Relaxed structures from a DFT study of a Si dangling bond (backed by three O) near the interface of SiO2 on Si(001) (model 4)

They can include metastable forms and reference structures, such as a clean host or a free molecule. Learned potentials proposed many of the starting structures, and made any amorphous part.

A periodic cell (H5O109Si165, charge +1), relaxed in r2SCAN:
279
Lattice="11.5491 0 0 0 11.5491 0 0.6552 -0.0234 34.7783" pbc="T T T"
Si 10.473 11.543 0.235
O 7.722 7.334 0.256
Si 6.117 11.198 0.361
O 9.909 1.489 0.512
Si 6.168 7.716 0.552
Si 1.316 3.932 0.75
Si 1.293 11.531 0.779
O 6.184 1.19 0.882
Si 10.475 4.194 0.914
Si 1.452 7.683 1.048
O 5.511 6.339 1.096
Si 10.609 7.708 1.056
O 9.673 10.754 1.404
O 5.879 3.764 1.661
Si 1.851 1.94 2.007
Si 9.804 2.257 1.997
Si 5.965 9.543 2.029
Si 5.946 2.189 2.164
Si 1.971 5.706 2.204
Si 1.915 9.677 2.163
Si 5.822 5.286 2.3
Si 9.926 5.9 2.345
Si 9.849 9.441 2.374
Si 3.888 1.874 3.336
Si 7.906 1.938 3.434
Si 3.974 9.587 3.363
Si 0.066 1.915 3.523
Si 7.855 5.713 3.481
Si 7.812 9.502 3.522
Si 3.897 5.621 3.581
Si 0.202 5.74 3.749
Si 0.176 9.618 3.739
Si 3.958 7.657 4.8
Si 3.975 11.513 4.761
Si 7.869 11.518 4.789
Si 3.901 3.697 4.89
Si 7.887 3.805 4.879
Si 7.793 7.607 4.896
Si 0.137 0.037 4.965
Si 0.126 3.769 4.983
Si 0.182 7.676 5.046
Si 5.915 11.535 6.147
Si 5.897 3.78 6.183
Si 5.86 7.646 6.219
Si 2.108 11.531 6.249
Si 2.053 3.749 6.323
Si 9.748 3.802 6.308
Si 9.729 7.649 6.272
Si 2.13 7.671 6.316
Si 9.731 11.522 6.261
Si 5.9 9.603 7.548
Si 5.919 1.879 7.578
Si 9.739 1.877 7.65
Si 2.094 5.713 7.635
Si 5.883 5.708 7.567
Si 9.752 5.735 7.638
Si 2.099 9.612 7.644
Si 9.743 9.583 7.611
Si 2.088 1.856 7.682
Si 7.809 9.581 8.949
Si 4.03 1.895 9.002
Si 7.814 1.89 8.991
Si 11.679 1.866 8.999
Si 4.011 5.711 8.995
Si 7.806 5.733 8.951
Si 11.695 5.729 8.972
Si 4.029 9.608 8.999
Si 11.682 9.579 8.969
Si 7.826 3.834 10.34
Si 11.688 3.813 10.347
Si 4.025 7.647 10.341
Si 11.699 7.644 10.335
Si 7.822 7.651 10.319
Si 7.819 11.494 10.319
Si 11.663 11.494 10.348
Si 4.026 3.813 10.386
Si 4.029 11.534 10.37
Si 2.068 3.81 11.707
Si 9.751 3.847 11.706
Si 2.086 7.628 11.688
Si 5.938 7.639 11.733
Si 9.757 7.649 11.68
Si 2.06 11.5 11.672
Si 5.954 11.529 11.739
Si 9.723 11.513 11.697
Si 5.953 3.837 11.76
Si 2.037 1.87 13.032
Si 9.693 1.915 13.043
Si 2.088 9.565 13.01
Si 9.759 9.573 13.03
Si 6.013 1.912 13.108
Si 2.089 5.721 13.1
Si 9.766 5.761 13.108
Si 5.92 9.581 13.058
Si 5.971 5.742 13.165
Si 4.016 1.806 14.303
Si 11.714 9.595 14.344
Si 11.611 1.897 14.354
Si 3.984 9.517 14.398
Si 7.846 9.607 14.395
Si 4.014 5.696 14.49
Si 11.7 5.774 14.465
Si 7.899 2.002 14.597
Si 7.899 5.786 14.579
Si 3.978 3.661 15.702
Si 4.028 11.455 15.694
Si 11.692 11.518 15.686
Si 11.627 3.796 15.751
Si 3.975 7.64 15.834
Si 11.694 7.749 15.795
Si 7.924 11.502 15.767
Si 7.834 7.779 15.865
Si 8.025 3.956 16.115
Si 2.086 0.279 16.938
Si 2.028 3.358 16.894
Si 5.969 0.055 17.017
Si 9.787 8.151 17.129
Si 9.844 11.258 17.103
O 6.802 4.023 17.244
Si 5.89 7.623 17.198
Si 2.038 7.713 17.19
Si 5.452 3.125 17.424
O 5.964 1.595 17.529
O 2.035 1.826 17.488
Si 10.001 4.001 17.465
O 9.849 9.709 17.671
H 5.918 6.292 17.859
O 1.993 4.323 18.201
O 2.097 10.894 18.27
O 9.936 0.721 18.397
O 6.008 10.677 18.373
O 9.813 7.233 18.487
Si 1.922 5.881 18.611
O 4.663 3.306 18.842
Si 2.391 9.408 18.841
Si 5.539 9.208 18.884
Si 9.87 2.231 19
Si 10.439 5.835 19.039
O 3.955 9.265 19.249
O 0.477 6.029 19.358
O 3.232 6.094 19.538
O 8.43 2.412 19.744
O 10.995 2.442 20.177
O 6.301 8.869 20.291
O 1.571 9.415 20.269
Si 4.615 2.793 20.373
O 9.79 5.662 20.534
O 5.553 6.364 20.735
O 6.056 2.209 20.783
Si 4.076 5.713 20.843
O 0.863 0.394 20.895
O 3.624 1.592 20.85
Si 7.588 2.453 21.105
O 4.22 4.138 21.181
Si 6.373 7.63 21.32
Si 11.727 1.754 21.434
Si 1.423 10.525 21.433
O 7.922 7.243 21.532
Si 9.322 6.518 21.809
O 7.727 3.873 21.888
O 3.233 6.356 22.051
O 8.116 1.34 22.172
O 1.096 2.847 22.216
O 10.412 7.675 22.246
O 2.816 10.909 22.16
Si 3.672 0.754 22.275
O 11.907 9.871 22.521
O 9.169 10.054 22.459
H 5.038 0.386 22.64
O 10.709 1.203 22.568
O 5.741 8.009 22.763
Si 10.509 9.168 22.758
O 9.23 5.571 23.122
Si 9.31 1.517 23.256
Si 8.36 4.226 23.331
O 3.05 1.707 23.447
Si 1.984 2.918 23.592
Si 2.979 5.941 23.571
O 2.701 4.363 23.758
O 9.286 3.006 23.864
O 1.662 6.795 23.998
Si 8.734 10.429 23.986
Si 5.463 7.554 24.283
O 9.082 0.381 24.404
O 7.212 4.455 24.442
O 4.293 6.438 24.402
O 10.026 9.353 24.512
O 7.299 10.004 24.456
O 1.062 2.711 24.92
O 6.832 6.971 24.95
O 5.093 8.867 25.167
Si 1.031 6.938 25.458
Si 7.223 5.554 25.622
O 11.217 6.064 25.592
Si 6.169 9.979 25.648
O 0.592 8.5 25.745
O 5.141 2.413 25.812
O 5.415 11.383 25.816
H 5.376 3.303 26.098
Si 10.662 9.038 26.098
O 8.686 5.578 26.305
Si 0.91 2.349 26.488
O 2.157 6.406 26.471
O 11.218 1.333 26.71
O 6.122 5.13 26.73
Si 10.073 6.244 26.739
Si 5.497 1.163 26.757
O 9.831 7.868 26.826
O 10.465 10.411 26.857
O 2.238 1.579 26.97
O 7.026 9.562 26.96
O 6.991 1.23 27.348
O 0.665 3.652 27.415
Si 10.65 0.227 27.738
O 2.728 10.666 27.83
O 4.506 1.03 28.047
Si 2.635 6.54 28.011
Si 2.926 0.708 28.134
O 10.638 5.625 28.119
Si 5.76 5.881 28.139
O 4.166 6.092 28.184
O 6.598 7.264 28.19
Si 6.457 8.868 28.321
O 4.886 9.211 28.258
O 9.288 0.775 28.362
O 2.465 8.096 28.382
Si 11.891 4.692 28.617
Si 3.347 9.415 28.646
Si 7.823 1.322 28.722
O 1.65 5.617 28.89
O 11.623 11.4 28.966
O 7.795 2.858 29.223
O 6.241 4.967 29.34
O 2.27 1.057 29.587
O 7.248 9.447 29.595
O 7.198 0.456 29.922
O 11.529 3.978 30.003
Si 0.894 0.442 30.242
Si 6.805 3.719 30.171
O 3.34 9.726 30.207
O 5.508 2.895 30.701
Si 7.273 10.614 30.734
O 11.543 1.567 30.966
H 7.607 7.09 31.287
O 1.244 10.802 31.289
Si 11.594 3.135 31.39
O 7.647 4.249 31.444
O 6.697 7.383 31.361
Si 2.468 9.766 31.552
O 8.634 10.602 31.62
O 5.98 10.519 31.69
O 1.951 8.284 31.97
Si 4.985 2.601 32.216
O 1.401 3.297 32.232
O 4.299 7.101 32.228
O 4.479 1.085 32.316
O 10.396 3.611 32.355
O 3.863 3.664 32.664
Si 5.844 6.995 32.677
O 3.523 10.247 32.67
Si 4.883 11.116 32.718
O 2.136 5.716 32.757
Si 2.802 7.187 32.832
Si 7.145 4.203 33.001
O 9.457 8.7 33.131
Si 9.169 10.298 33.129
O 6.253 2.865 33.199
Si 2.406 4.155 33.168
O 6.227 5.513 33.208
O 9.982 6.098 33.255
O 10.568 11.035 33.546
Si 9.975 4.495 33.664
O 6.101 8.03 33.906
O 8.414 4.139 33.976
Si 9.733 7.456 34.14
O 8.04 10.786 34.187
O 5.43 11.078 34.227
H 2.706 0.022 34.298
O 2.85 7.674 34.361

A periodic cell (H5O109Si165, charge -1), relaxed in r2SCAN:
279
Lattice="11.5491 0 0 0 11.5491 0 0.6552 -0.0234 34.7783" pbc="T T T"
Si 10.494 0.016 0.222
O 7.764 7.347 0.233
Si 6.176 11.209 0.365
O 9.917 1.501 0.521
Si 6.214 7.725 0.543
Si 1.312 0.006 0.771
Si 1.334 3.953 0.791
O 6.251 1.201 0.885
Si 10.496 4.205 0.926
Si 1.494 7.695 1.049
O 5.556 6.341 1.072
Si 10.65 7.715 1.058
O 9.69 10.741 1.362
O 5.911 3.772 1.648
Si 1.877 1.951 2.015
Si 9.826 2.269 2.007
Si 6.007 9.549 2.025
Si 1.949 9.697 2.149
Si 5.983 2.201 2.164
Si 1.997 5.727 2.224
Si 5.854 5.295 2.288
Si 9.954 5.916 2.347
Si 9.883 9.452 2.362
Si 3.92 1.878 3.33
Si 7.931 1.953 3.443
Si 4.008 9.597 3.351
Si 0.09 1.924 3.526
Si 7.88 5.727 3.476
Si 7.849 9.512 3.518
Si 3.933 5.631 3.576
Si 0.207 9.638 3.724
Si 0.224 5.756 3.758
Si 3.988 7.669 4.791
Si 4.004 11.519 4.755
Si 7.892 11.526 4.786
Si 3.928 3.705 4.882
Si 7.911 3.821 4.879
Si 7.818 7.618 4.891
Si 0.163 0.046 4.963
Si 0.147 3.78 4.983
Si 0.203 7.698 5.04
Si 5.938 11.539 6.143
Si 5.919 3.788 6.178
Si 5.883 7.654 6.213
Si 2.134 11.54 6.243
Si 2.078 3.759 6.316
Si 9.77 3.811 6.308
Si 2.154 7.683 6.304
Si 9.752 7.66 6.268
Si 9.754 11.527 6.255
Si 5.919 9.607 7.542
Si 5.937 1.884 7.569
Si 9.758 1.882 7.642
Si 2.111 5.725 7.622
Si 5.902 5.716 7.561
Si 9.774 5.746 7.633
Si 2.119 9.62 7.633
Si 9.761 9.591 7.606
Si 2.106 1.863 7.672
Si 7.826 5.736 8.943
Si 7.826 9.582 8.941
Si 4.047 1.902 8.991
Si 7.832 1.89 8.981
Si 11.698 1.871 8.989
Si 4.026 5.719 8.984
Si 11.715 5.736 8.965
Si 4.045 9.612 8.987
Si 11.701 9.582 8.959
Si 7.846 3.835 10.327
Si 11.705 3.816 10.338
Si 11.712 7.649 10.33
Si 4.034 7.655 10.33
Si 7.837 7.653 10.311
Si 7.832 11.494 10.308
Si 11.678 11.496 10.336
Si 4.037 3.818 10.373
Si 4.039 11.537 10.354
Si 2.082 3.81 11.698
Si 5.967 3.84 11.736
Si 9.769 3.846 11.694
Si 2.097 7.627 11.682
Si 5.946 7.641 11.715
Si 9.767 7.65 11.673
Si 2.074 11.497 11.659
Si 5.96 11.529 11.72
Si 9.736 11.512 11.681
Si 2.05 1.864 13.017
Si 9.705 1.911 13.025
Si 2.096 9.564 13.004
Si 5.923 9.582 13.04
Si 9.764 9.577 13.02
Si 6.021 1.915 13.079
Si 2.097 5.718 13.092
Si 5.977 5.743 13.14
Si 9.775 5.758 13.097
Si 4.032 1.806 14.284
Si 11.622 1.885 14.337
Si 11.718 9.595 14.336
Si 3.994 9.506 14.389
Si 7.845 9.617 14.379
Si 4.027 5.686 14.475
Si 11.706 5.77 14.458
Si 7.899 1.999 14.568
Si 7.899 5.782 14.553
Si 3.979 3.654 15.692
Si 11.619 3.781 15.728
Si 4.055 11.454 15.668
Si 11.699 11.514 15.684
Si 3.987 7.623 15.824
Si 11.697 7.749 15.785
Si 7.838 7.775 15.827
Si 7.926 11.511 15.757
Si 8.004 3.941 16.074
Si 2.115 0.286 16.901
Si 2.02 3.358 16.872
Si 5.979 0.044 17.024
Si 9.778 8.147 17.104
Si 9.843 11.256 17.097
O 6.795 3.989 17.22
Si 5.914 7.596 17.176
Si 2.043 7.706 17.171
Si 5.437 3.11 17.43
Si 9.966 3.97 17.41
O 2.052 1.827 17.466
O 5.923 1.573 17.572
O 9.837 9.702 17.653
H 5.959 6.263 17.831
O 1.98 4.324 18.177
O 2.182 10.893 18.219
O 9.912 0.715 18.393
O 9.754 7.206 18.444
O 6.058 10.637 18.36
Si 1.86 5.878 18.594
O 4.654 3.34 18.843
Si 2.445 9.407 18.798
Si 5.588 9.166 18.874
Si 9.834 2.233 18.987
Si 10.362 5.788 18.971
O 4.002 9.233 19.214
O 0.396 6.001 19.299
O 3.122 6.106 19.572
O 8.415 2.386 19.774
O 11.003 2.492 20.105
O 1.627 9.442 20.207
O 6.334 8.8 20.282
Si 4.576 2.811 20.372
O 9.661 5.528 20.418
O 5.437 6.351 20.728
O 0.898 0.454 20.772
O 3.602 1.586 20.818
O 6.022 2.253 20.788
Si 3.962 5.714 20.874
Si 7.56 2.427 21.135
O 4.11 4.132 21.184
Si 6.33 7.561 21.326
Si 11.699 1.758 21.363
Si 1.373 10.56 21.356
O 7.832 7.054 21.551
Si 9.304 6.425 21.721
Si 10.351 9.248 21.713
O 7.716 3.831 21.939
O 10.369 7.626 21.933
O 3.121 6.357 22.081
O 8.036 1.278 22.18
O 1.022 2.833 22.226
O 2.725 10.949 22.17
Si 3.623 0.766 22.257
O 11.756 9.893 22.282
O 10.631 1.144 22.401
O 9.08 9.86 22.542
H 4.981 0.37 22.621
O 5.686 7.967 22.755
O 9.339 5.483 23.053
Si 9.283 1.389 23.221
Si 8.438 4.169 23.346
O 3.05 1.771 23.413
Si 1.924 2.923 23.589
Si 2.852 5.983 23.613
O 9.302 2.89 23.843
O 2.562 4.401 23.791
O 1.558 6.862 24.049
Si 8.735 10.251 24.069
Si 5.392 7.541 24.281
O 7.152 10.15 24.339
O 9.163 0.248 24.351
O 4.201 6.446 24.414
O 7.335 4.453 24.497
O 1.046 2.635 24.932
O 6.751 6.944 24.957
O 9.545 9.221 25.003
O 5.032 8.868 25.141
Si 0.915 7.07 25.506
Si 7.237 5.57 25.649
Si 6.114 10.005 25.566
O 11.167 6.113 25.726
O 11.963 8.588 25.828
O 5.214 2.417 25.915
O 5.306 11.37 25.857
H 5.459 3.294 26.23
Si 10.463 9.044 26.311
O 8.651 5.674 26.404
Si 0.933 2.308 26.508
O 2.102 6.576 26.49
Si 5.502 1.116 26.812
O 11.265 1.284 26.78
O 6.132 5.125 26.766
Si 10.057 6.252 26.91
O 6.99 9.552 26.871
O 2.285 1.587 27.007
O 10.387 10.402 27.14
O 9.891 7.834 27.236
O 7.011 1.057 27.385
O 0.712 3.63 27.415
Si 10.651 0.257 27.864
O 2.697 10.692 27.916
Si 2.596 6.597 28.017
O 4.527 1.026 28.124
Si 5.726 5.926 28.13
O 4.133 6.127 28.136
Si 2.939 0.73 28.197
O 10.583 5.463 28.219
O 6.568 7.306 28.22
O 4.866 9.242 28.225
Si 6.442 8.922 28.259
O 9.341 0.951 28.479
O 2.459 8.12 28.517
Si 11.92 4.634 28.636
Si 7.814 1.349 28.746
Si 3.353 9.442 28.697
O 1.636 5.626 28.873
O 7.627 2.917 29.105
O 11.629 11.451 29.094
O 6.178 5.084 29.414
O 7.225 9.537 29.527
O 2.293 1.1 29.653
O 7.244 0.535 30.014
O 11.656 3.89 30.03
Si 6.735 3.762 30.148
Si 0.941 0.458 30.337
O 3.433 9.762 30.259
O 5.444 2.957 30.713
Si 7.302 10.635 30.73
H 7.113 6.842 30.778
O 11.595 1.541 31.123
O 7.657 4.227 31.392
O 1.32 10.803 31.355
Si 11.658 3.123 31.452
O 6.88 7.473 31.464
Si 2.541 9.766 31.593
O 8.674 10.581 31.598
O 6.028 10.515 31.711
O 2.013 8.283 31.986
Si 5.004 2.604 32.242
O 4.355 7.102 32.217
O 4.519 1.079 32.317
O 1.447 3.298 32.316
O 10.438 3.643 32.361
Si 5.906 7.012 32.666
O 3.587 10.23 32.725
Si 4.935 11.117 32.739
O 3.903 3.647 32.771
O 2.196 5.716 32.773
Si 2.866 7.184 32.842
Si 7.184 4.206 32.96
O 9.546 8.731 33.144
Si 9.216 10.314 33.111
O 6.313 2.855 33.174
Si 2.447 4.167 33.238
O 6.245 5.505 33.153
O 10.054 6.118 33.261
O 10.598 11.088 33.52
Si 10.016 4.522 33.669
O 8.446 4.173 33.942
O 6.14 8.04 33.899
Si 9.786 7.475 34.136
O 8.079 10.797 34.166
O 5.478 11.106 34.246
H 2.721 0.06 34.287
O 2.92 7.665 34.373

A periodic cell (H5O109Si165, charge +1), relaxed in HSE06:
279
Lattice="11.5491 0 0 0 11.5491 0 0.6552 -0.0234 34.7783" pbc="T T T"
O 7.742 7.339 0.295
Si 10.481 11.542 0.27
Si 6.119 11.195 0.381
O 9.922 1.485 0.554
Si 6.189 7.709 0.587
Si 1.313 3.931 0.776
Si 1.296 11.525 0.819
O 6.173 1.18 0.918
Si 10.478 4.189 0.942
O 5.534 6.334 1.129
Si 1.447 7.686 1.091
Si 10.611 7.702 1.11
O 9.685 10.743 1.428
O 5.887 3.76 1.7
Si 1.854 1.942 2.031
Si 9.814 2.256 2.031
Si 5.968 9.542 2.052
Si 5.947 2.186 2.194
Si 1.97 5.702 2.228
Si 1.913 9.677 2.206
Si 5.83 5.28 2.332
Si 9.927 5.89 2.377
Si 9.854 9.443 2.411
Si 3.888 1.878 3.36
Si 3.977 9.588 3.387
Si 7.91 1.939 3.458
Si 7.858 5.709 3.513
Si 7.812 9.508 3.547
Si 0.076 1.918 3.55
Si 3.898 5.621 3.599
Si 0.206 5.736 3.773
Si 0.177 9.621 3.776
Si 3.96 7.658 4.817
Si 3.978 11.516 4.78
Si 7.872 11.521 4.812
Si 3.902 3.699 4.909
Si 7.89 3.803 4.903
Si 7.795 7.61 4.915
Si 0.141 0.043 4.992
Si 0.131 3.769 5.007
Si 0.183 7.673 5.068
Si 5.898 3.782 6.198
Si 5.86 7.649 6.233
Si 5.917 11.54 6.163
Si 2.058 3.751 6.341
Si 9.752 3.803 6.326
Si 2.134 7.673 6.33
Si 9.73 7.65 6.287
Si 2.114 11.534 6.267
Si 9.734 11.527 6.279
Si 5.921 1.883 7.59
Si 2.098 5.716 7.646
Si 5.885 5.711 7.576
Si 9.754 5.738 7.649
Si 5.901 9.606 7.557
Si 9.746 9.585 7.621
Si 2.093 1.858 7.696
Si 9.742 1.88 7.664
Si 2.103 9.615 7.654
Si 4.034 1.9 9.011
Si 7.816 1.894 8.999
Si 11.683 1.87 9.006
Si 4.015 5.714 9.002
Si 7.807 5.736 8.956
Si 11.698 5.733 8.976
Si 4.032 9.612 9.006
Si 7.811 9.584 8.953
Si 11.685 9.582 8.974
Si 7.828 3.84 10.342
Si 11.691 3.818 10.348
Si 11.703 7.648 10.335
Si 4.028 7.651 10.343
Si 7.824 7.655 10.32
Si 7.822 11.497 10.319
Si 11.666 11.498 10.349
Si 4.029 3.818 10.39
Si 4.032 11.538 10.372
Si 2.07 3.816 11.705
Si 9.754 3.854 11.702
Si 2.089 7.631 11.685
Si 5.941 7.643 11.73
Si 9.76 7.653 11.674
Si 2.062 11.506 11.668
Si 5.957 11.534 11.735
Si 9.726 11.519 11.691
Si 5.957 3.843 11.759
Si 2.037 1.875 13.024
Si 9.694 1.921 13.031
Si 2.093 9.57 13.001
Si 5.922 9.586 13.048
Si 9.765 9.577 13.017
Si 6.019 1.917 13.099
Si 2.091 5.726 13.095
Si 9.77 5.767 13.101
Si 5.975 5.748 13.159
Si 4.019 1.81 14.284
Si 11.609 1.904 14.341
Si 11.719 9.602 14.329
Si 3.988 9.521 14.385
Si 7.852 9.613 14.374
Si 4.017 5.701 14.479
Si 11.702 5.782 14.458
Si 7.904 2.009 14.584
Si 7.904 5.793 14.567
Si 3.976 3.663 15.68
Si 11.618 3.801 15.738
Si 4.032 11.463 15.673
Si 7.931 11.505 15.744
Si 11.692 11.525 15.668
Si 3.981 7.646 15.819
Si 7.839 7.789 15.843
Si 11.703 7.76 15.779
Si 8.024 3.962 16.099
Si 2.088 0.288 16.913
Si 2.026 3.364 16.866
Si 5.976 0.06 16.989
Si 9.792 8.162 17.104
Si 9.846 11.263 17.085
O 6.793 4.032 17.216
Si 5.899 7.637 17.175
Si 2.046 7.724 17.175
Si 5.453 3.124 17.399
O 5.983 1.603 17.482
O 2.034 1.833 17.456
Si 9.994 4.002 17.455
O 9.852 9.715 17.649
H 5.938 6.31 17.838
O 2.002 4.338 18.162
O 2.096 10.9 18.239
O 6.018 10.688 18.345
O 9.931 0.73 18.373
O 9.815 7.233 18.45
Si 1.923 5.888 18.588
O 4.666 3.282 18.817
Si 2.4 9.424 18.819
Si 5.547 9.224 18.859
Si 9.88 2.231 18.992
Si 10.438 5.843 19.012
O 3.965 9.285 19.213
O 0.475 6.03 19.321
O 3.224 6.095 19.525
O 8.457 2.409 19.764
O 11.026 2.439 20.147
O 6.301 8.881 20.268
O 1.592 9.435 20.253
Si 4.626 2.793 20.354
O 9.796 5.686 20.51
O 5.542 6.387 20.715
O 3.637 1.602 20.849
O 6.066 2.211 20.758
Si 4.075 5.72 20.823
O 0.874 0.4 20.899
Si 7.59 2.452 21.105
O 4.241 4.147 21.147
Si 6.373 7.645 21.297
Si 11.732 1.76 21.421
Si 1.437 10.532 21.424
O 7.919 7.249 21.501
Si 9.319 6.531 21.786
O 7.718 3.871 21.888
O 3.229 6.347 22.033
O 8.097 1.343 22.182
O 1.09 2.845 22.223
O 10.401 7.687 22.241
O 2.824 10.918 22.156
Si 3.68 0.763 22.27
O 10.691 1.213 22.531
O 11.918 9.866 22.5
O 9.181 10.064 22.468
H 5.044 0.393 22.637
O 5.754 8.021 22.746
Si 10.519 9.176 22.753
O 9.227 5.577 23.09
Si 9.307 1.525 23.244
Si 8.366 4.232 23.319
O 3.054 1.715 23.439
Si 1.989 2.921 23.589
Si 2.983 5.943 23.555
O 2.707 4.366 23.744
O 9.296 3.015 23.843
O 1.671 6.794 23.991
Si 8.758 10.44 23.995
Si 5.47 7.564 24.262
O 9.099 0.395 24.397
O 7.24 4.463 24.448
O 4.298 6.453 24.373
O 10.055 9.371 24.511
O 7.336 10.007 24.483
O 1.085 2.718 24.928
O 6.832 6.972 24.93
O 5.113 8.876 25.148
Si 1.049 6.948 25.453
Si 7.239 5.571 25.617
O 11.235 6.081 25.596
O 0.618 8.511 25.733
Si 6.188 9.974 25.655
O 5.176 2.408 25.82
O 5.442 11.38 25.824
H 5.411 3.295 26.105
Si 10.694 9.052 26.095
O 8.7 5.618 26.299
Si 0.926 2.355 26.492
O 2.175 6.418 26.462
O 11.236 1.339 26.708
O 6.145 5.147 26.729
Si 10.093 6.263 26.74
Si 5.514 1.157 26.765
O 9.868 7.887 26.831
O 10.5 10.421 26.86
O 2.246 1.582 26.982
O 7.024 9.546 26.974
O 6.999 1.222 27.373
O 0.673 3.654 27.42
Si 10.669 0.239 27.739
O 2.737 10.667 27.841
O 4.513 1.029 28.042
Si 2.648 6.541 28.002
Si 2.936 0.708 28.138
O 10.647 5.628 28.115
Si 5.768 5.882 28.14
O 4.174 6.083 28.175
O 6.595 7.266 28.221
O 9.306 0.793 28.349
Si 6.458 8.869 28.342
O 4.892 9.216 28.279
O 2.481 8.094 28.377
Si 11.901 4.698 28.615
Si 7.843 1.323 28.735
Si 3.352 9.414 28.656
O 1.659 5.623 28.876
O 11.629 11.424 28.976
O 7.798 2.856 29.238
O 6.24 4.956 29.333
O 2.287 1.054 29.592
O 7.25 9.452 29.611
O 7.251 0.455 29.944
O 11.547 3.994 30.006
Si 6.808 3.722 30.178
O 3.33 9.712 30.216
Si 0.909 0.454 30.25
O 5.51 2.912 30.721
Si 7.291 10.613 30.754
O 11.578 1.59 30.977
H 7.587 7.059 31.291
O 1.249 10.809 31.292
Si 11.622 3.159 31.395
O 7.652 4.266 31.44
O 6.7 7.403 31.396
Si 2.472 9.776 31.565
O 5.986 10.545 31.693
O 8.639 10.584 31.655
O 1.964 8.3 32.005
Si 4.999 2.62 32.239
O 1.429 3.328 32.233
O 4.498 1.106 32.344
O 4.307 7.119 32.285
O 10.432 3.637 32.366
O 3.88 3.673 32.709
Si 5.855 7.004 32.712
O 3.529 10.281 32.667
Si 4.895 11.135 32.727
O 2.157 5.73 32.799
Si 2.808 7.205 32.875
Si 7.166 4.215 32.999
O 6.277 2.881 33.204
Si 2.421 4.167 33.194
O 6.25 5.521 33.22
O 9.483 8.709 33.181
Si 9.179 10.301 33.166
O 10.012 6.11 33.294
O 10.573 11.047 33.579
Si 9.999 4.506 33.68
O 6.123 8.024 33.944
O 8.438 4.147 33.966
Si 9.752 7.461 34.182
O 8.05 10.791 34.219
O 5.444 11.076 34.232
H 2.718 -0.013 34.344
O 2.83 7.694 34.401
